Crystal record: Sr2Pd7AlP3 (I-4m2)

Sr2Pd7AlP3 was derived from Ca2Pd7AlP3 (I-4m2; itself a constructed crystal) by replacing Ca by Sr.

r2SCAN: meta-GGA DFT (VASP), gave the structure
PBEsol: plane-wave DFT (VASP), relaxed for itself
PET-OMat-S: machine-learned potential, relaxed for itself

Computing times, on virtual CPUs of a shared Intel Xeon server
Method | k-points | One run
r2SCAN (VASP) | 8×8×8 | 3.5 min on 8 CPUs
PBEsol (VASP) | 8×8×8 | 3.1 min on 4 CPUs
OFR2 (VASP) | 8×8×8 | 2.4 min on 6 CPUs
PET-OMat-S | n/a | under 1 s on 1 CPU
One run is the wall time to compute the 13-atom cell from scratch, at fixed geometry with those k-points, plus any analysis of its bands, orbitals and charges, which differs between methods.

The formation energy's elemental references include orthorhombic P. The density of states is a broadened average over interpolated bands, and can be 20% or more from the value at the Fermi level itself.

data_Sr2Pd7AlP3
_symmetry_space_group_name_H-M 'I-4m2'
_symmetry_Int_Tables_number 119
_cell_length_a 4.166
_cell_length_b 4.166
_cell_length_c 26.242
_cell_angle_alpha 90
_cell_angle_beta 90
_cell_angle_gamma 90
loop_
_atom_site_label
_atom_site_fract_x
_atom_site_fract_y
_atom_site_fract_z
Al1 0 0 0.5
P1 0 0.5 0.25
P2 0 0 0.116
Sr1 0 0 0.3375
Pd1 0 0 0
Pd2 0 0 0.2079
Pd3 0 0.5 0.0663
Pd4 0.5 0 0.0675

Property | Method and value
Formation energy (eV/atom) | r2SCAN gives −0.884, PBEsol gives −0.861, PET-OMat-S gives −0.830
Volume per atom (Å³) | r2SCAN gives 17.51, PBEsol gives 17.06, PET-OMat-S gives 17.84
Bulk modulus (GPa) | PET-OMat-S gives 107
Density of states within 0.4 eV of E_F (states/eV per atom) | r2SCAN gives 0.40, PBEsol gives 0.42

It has no band gap in r2SCAN, and the states at the Fermi level are mainly Pd d.

At 0 K, PET-OMat-S finds no imaginary vibration in a supercell of 52 atoms.